Relaxed crystal structures

MnCoSi2 (P21), relaxed in r2SCAN:
{"group": "P2_1", "cell": {"a": 4.487, "b": 4.43, "c": 4.47, "beta": 89.48}, "sites": [["Mn", "2a", 0.1053, 0, 0.366], ["Co", "2a", 0.3911, 0.2194, 0.86], ["Si", "2a", 0.0955, 0.5155, 0.1481], ["Si", "2a", 0.4092, 0.7029, 0.6601]]}
